Relaxed crystal structures

PbSn3Te4 (Pm-3m), relaxed in HSEsol:
{"group": "Pm-3m", "cell": {"a": 6.331}, "sites": [["Pb", "1a", 0, 0, 0], ["Sn", "3c", 0, 0.5, 0.5], ["Te", "1b", 0.5, 0.5, 0.5], ["Te", "3d", 0.5, 0, 0]]}

Pb7BeSn24Te32 (R3m), relaxed in HSEsol:
{"group": "R3m", "cell": {"a": 17.76, "c": 22.236}, "sites": [["Pb", "3a", 0, 0, 0], ["Pb", "9b", 0.1639, 0.8361, 0.3356], ["Pb", "9b", 0.1671, 0.8329, 0.8337], ["Be", "3a", 0, 0, 0.5567], ["Sn", "9b", 0.0842, 0.9158, 0.1697], ["Sn", "9b", 0.0842, 0.9158, 0.6716], ["Sn", "9b", 0.2504, 0.7496, 0.0021], ["Sn", "9b", 0.2502, 0.7498, 0.5036], ["Sn", "18c", 0.0006, 0.2506, 0.0037], ["Sn", "18c", 0.0029, 0.2485, 0.5019], ["Te", "3a", 0, 0, 0.2424], ["Te", "3a", 0, 0, 0.7439], ["Te", "9b", 0.081, 0.919, 0.4098], ["Te", "9b", 0.0826, 0.9174, 0.911], ["Te", "9b", 0.1665, 0.8335, 0.5768], ["Te", "9b", 0.1671, 0.8329, 0.0763], ["Te", "9b", 0.2491, 0.7509, 0.744], ["Te", "9b", 0.2567, 0.7433, 0.2403], ["Te", "18c", 0.001, 0.2518, 0.7454], ["Te", "18c", 0.004, 0.2543, 0.2431]]}

Pb7Sn24BTe32 (R3m), relaxed in HSEsol:
{"group": "R3m", "cell": {"a": 17.737, "c": 22.519}, "sites": [["Pb", "3a", 0, 0, 0], ["Pb", "9b", 0.1643, 0.8357, 0.3323], ["Pb", "9b", 0.1672, 0.8328, 0.8331], ["Sn", "9b", 0.0849, 0.9151, 0.1665], ["Sn", "9b", 0.0859, 0.9141, 0.671], ["Sn", "9b", 0.2505, 0.7495, 0.9979], ["Sn", "9b", 0.2516, 0.7484, 0.5014], ["Sn", "18c", 0.0032, 0.2501, 0.4978], ["Sn", "18c", 0.0846, 0.4169, 0.6672], ["B", "3a", 0, 0, 0.5623], ["Te", "3a", 0, 0, 0.2338], ["Te", "3a", 0, 0, 0.7369], ["Te", "9b", 0.0823, 0.9177, 0.4035], ["Te", "9b", 0.0826, 0.9174, 0.9063], ["Te", "9b", 0.1672, 0.8328, 0.0677], ["Te", "9b", 0.1667, 0.8333, 0.5692], ["Te", "9b", 0.2494, 0.7506, 0.7396], ["Te", "9b", 0.2624, 0.7376, 0.2336], ["Te", "18c", 0.0001, 0.2534, 0.7409], ["Te", "18c", 0.0034, 0.2541, 0.2381]]}

Pb7CuSn24Te32 (Cm), relaxed in HSEsol:
{"group": "Cm", "cell": {"a": 18.094, "b": 17.692, "c": 12.694, "beta": 90.59}, "sites": [["Pb", "2a", 0, 0, 0], ["Pb", "2a", 0.0003, 0, 0.4996], ["Pb", "2a", 0.4993, 0, 0.9955], ["Pb", "4b", 0.2502, 0.2498, 0], ["Pb", "4b", 0.2527, 0.2466, 0.5012], ["Cu", "2a", 0.5535, 0, 0.4476], ["Sn", "2a", 0.2555, 0, 0.9975], ["Sn", "2a", 0.2573, 0, 0.4982], ["Sn", "2a", 0.7538, 0, 0.497], ["Sn", "2a", 0.7537, 0, 0.9967], ["Sn", "4b", 0.0046, 0.2509, 0.9966], ["Sn", "4b", 0.0046, 0.2535, 0.497], ["Sn", "4b", 0.1262, 0.3758, 0.7435], ["Sn", "4b", 0.1281, 0.1261, 0.7463], ["Sn", "4b", 0.1276, 0.3745, 0.2477], ["Sn", "4b", 0.1287, 0.1259, 0.2481], ["Sn", "4b", 0.3775, 0.3751, 0.2477], ["Sn", "4b", 0.3775, 0.3752, 0.746], ["Sn", "4b", 0.3788, 0.1228, 0.7445], ["Sn", "4b", 0.38, 0.1226, 0.2511], ["Te", "2a", 0.2416, 0, 0.2631], ["Te", "2a", 0.2419, 0, 0.7619], ["Te", "2a", 0.4905, 0, 0.7556], ["Te", "2a", 0.4916, 0, 0.2668], ["Te", "2a", 0.741, 0, 0.7618], ["Te", "2a", 0.7415, 0, 0.2622], ["Te", "2a", 0.989, 0, 0.2582], ["Te", "2a", 0.989, 0, 0.7585], ["Te", "4b", 0.115, 0.3783, 0.5099], ["Te", "4b", 0.1178, 0.1264, 0.0128], ["Te", "4b", 0.1175, 0.1275, 0.5122], ["Te", "4b", 0.1183, 0.3736, 0.0113], ["Te", "4b", 0.2387, 0.2508, 0.7579], ["Te", "4b", 0.24, 0.2496, 0.2584], ["Te", "4b", 0.3685, 0.3762, 0.512], ["Te", "4b", 0.3678, 0.3765, 0.0126], ["Te", "4b", 0.3685, 0.1235, 0.0142], ["Te", "4b", 0.3706, 0.1222, 0.511], ["Te", "4b", 0.4915, 0.2496, 0.2625], ["Te", "4b", 0.4913, 0.2496, 0.7617]]}

Pb7ZnSn24Te32 (R3m), relaxed in HSEsol:
{"group": "R3m", "cell": {"a": 17.788, "c": 22.193}, "sites": [["Pb", "3a", 0, 0, 0], ["Pb", "9b", 0.1627, 0.8373, 0.3371], ["Pb", "9b", 0.1672, 0.8328, 0.8339], ["Zn", "3a", 0, 0, 0.5454], ["Sn", "9b", 0.0839, 0.9161, 0.1696], ["Sn", "9b", 0.0842, 0.9158, 0.6708], ["Sn", "9b", 0.2502, 0.7498, 0.503], ["Sn", "9b", 0.2509, 0.7491, 0.0035], ["Sn", "18c", 0.0002, 0.2501, 0.0031], ["Sn", "18c", 0.0014, 0.2494, 0.5021], ["Te", "3a", 0, 0, 0.2427], ["Te", "3a", 0, 0, 0.7435], ["Te", "9b", 0.0798, 0.9202, 0.4126], ["Te", "9b", 0.0824, 0.9176, 0.9106], ["Te", "9b", 0.1669, 0.8331, 0.0762], ["Te", "9b", 0.1666, 0.8334, 0.5765], ["Te", "9b", 0.2489, 0.7511, 0.7438], ["Te", "9b", 0.2514, 0.7486, 0.2417], ["Te", "18c", 0.0018, 0.2514, 0.7443], ["Te", "18c", 0.0036, 0.2531, 0.2435]]}

Pb7CdSn24Te32 (R3m), relaxed in HSEsol:
{"group": "R3m", "cell": {"a": 17.792, "c": 22.064}, "sites": [["Pb", "3a", 0, 0, 0], ["Pb", "9b", 0.1649, 0.8351, 0.3354], ["Pb", "9b", 0.1667, 0.8333, 0.8335], ["Cd", "3a", 0, 0, 0.5068], ["Sn", "9b", 0.083, 0.917, 0.6696], ["Sn", "9b", 0.0835, 0.9165, 0.1699], ["Sn", "9b", 0.2499, 0.7501, 0.5033], ["Sn", "9b", 0.2506, 0.7494, 0.0043], ["Sn", "18c", 0.0834, 0.4164, 0.6701], ["Sn", "18c", 0.0841, 0.417, 0.1703], ["Te", "3a", 0, 0, 0.2443], ["Te", "3a", 0, 0, 0.7447], ["Te", "9b", 0.079, 0.921, 0.4154], ["Te", "9b", 0.0824, 0.9176, 0.9116], ["Te", "9b", 0.1669, 0.8331, 0.0778], ["Te", "9b", 0.1665, 0.8335, 0.5779], ["Te", "9b", 0.2491, 0.7509, 0.7449], ["Te", "9b", 0.2511, 0.7489, 0.2435], ["Te", "18c", 0.0016, 0.2507, 0.7448], ["Te", "18c", 0.0026, 0.2516, 0.245]]}

Pb7MgSn24Te32 (R3m), relaxed in HSEsol:
{"group": "R3m", "cell": {"a": 17.8, "c": 21.993}, "sites": [["Pb", "3a", 0, 0, 0], ["Pb", "9b", 0.1665, 0.8335, 0.3336], ["Pb", "9b", 0.1665, 0.8335, 0.8333], ["Mg", "3a", 0, 0, 0.4996], ["Sn", "9b", 0.0834, 0.9166, 0.1705], ["Sn", "9b", 0.0829, 0.9171, 0.6695], ["Sn", "9b", 0.2503, 0.7497, 0.0043], ["Sn", "9b", 0.25, 0.75, 0.5037], ["Sn", "18c", 0, 0.249, 0.5037], ["Sn", "18c", 0.0833, 0.4164, 0.6705], ["Te", "3a", 0, 0, 0.2455], ["Te", "3a", 0, 0, 0.7453], ["Te", "9b", 0.0794, 0.9206, 0.4159], ["Te", "9b", 0.0825, 0.9175, 0.9122], ["Te", "9b", 0.1668, 0.8332, 0.0787], ["Te", "9b", 0.1666, 0.8334, 0.5787], ["Te", "9b", 0.2492, 0.7508, 0.7456], ["Te", "9b", 0.2527, 0.7473, 0.2424], ["Te", "18c", 0.0014, 0.2505, 0.7453], ["Te", "18c", 0.0022, 0.2513, 0.2457]]}

PbSn3Te4 (R3m), no spin, relaxed in HSEsol:
{"group": "R3m", "cell": {"a": 8.934, "c": 11.073}, "sites": [["Pb", "3a", 0, 0, 0], ["Sn", "9b", 0.5003, 0.4997, 0.0063], ["Te", "3a", 0, 0, 0.488], ["Te", "9b", 0.4978, 0.5022, 0.4883]]}

Pb7CuSn24Te32 (R3m), relaxed in r2SCAN:
{"group": "R3m", "cell": {"a": 17.97, "c": 22.88}, "sites": [["Pb", "3a", 0, 0, 0], ["Pb", "9b", 0.1647, 0.8353, 0.3352], ["Pb", "9b", 0.167, 0.833, 0.8338], ["Cu", "3a", 0, 0, 0.5582], ["Sn", "9b", 0.0835, 0.9165, 0.6714], ["Sn", "9b", 0.0843, 0.9157, 0.1713], ["Sn", "9b", 0.25, 0.75, 0.5045], ["Sn", "9b", 0.2514, 0.7486, 0.0054], ["Sn", "18c", 0, 0.2457, 0.5044], ["Sn", "18c", 0.0827, 0.4156, 0.6715], ["Te", "3a", 0, 0, 0.2421], ["Te", "3a", 0, 0, 0.7434], ["Te", "9b", 0.0813, 0.9187, 0.4101], ["Te", "9b", 0.0823, 0.9177, 0.9095], ["Te", "9b", 0.1664, 0.8336, 0.576], ["Te", "9b", 0.1669, 0.8331, 0.0757], ["Te", "9b", 0.2488, 0.7512, 0.7425], ["Te", "9b", 0.2523, 0.7477, 0.241], ["Te", "18c", 0.0023, 0.2513, 0.7435], ["Te", "18c", 0.0038, 0.2535, 0.2421]]}

Pb7BeSn24Te32 (R3m), relaxed in r2SCAN:
{"group": "R3m", "cell": {"a": 18.002, "c": 22.918}, "sites": [["Pb", "3a", 0, 0, 0], ["Pb", "9b", 0.1642, 0.8358, 0.3348], ["Pb", "9b", 0.1671, 0.8329, 0.8337], ["Be", "3a", 0, 0, 0.5559], ["Sn", "9b", 0.0845, 0.9155, 0.1699], ["Sn", "9b", 0.0843, 0.9157, 0.6721], ["Sn", "9b", 0.2503, 0.7497, 0.5039], ["Sn", "9b", 0.2506, 0.7494, 0.0021], ["Sn", "18c", 0.0004, 0.2505, 0.0041], ["Sn", "18c", 0.0031, 0.2477, 0.502], ["Te", "3a", 0, 0, 0.2399], ["Te", "3a", 0, 0, 0.7419], ["Te", "9b", 0.0812, 0.9188, 0.4067], ["Te", "9b", 0.0822, 0.9178, 0.9085], ["Te", "9b", 0.1664, 0.8336, 0.5743], ["Te", "9b", 0.1671, 0.8329, 0.0738], ["Te", "9b", 0.2487, 0.7513, 0.7416], ["Te", "9b", 0.2571, 0.7429, 0.2378], ["Te", "18c", 0.0017, 0.2522, 0.7432], ["Te", "18c", 0.0053, 0.2556, 0.2404]]}
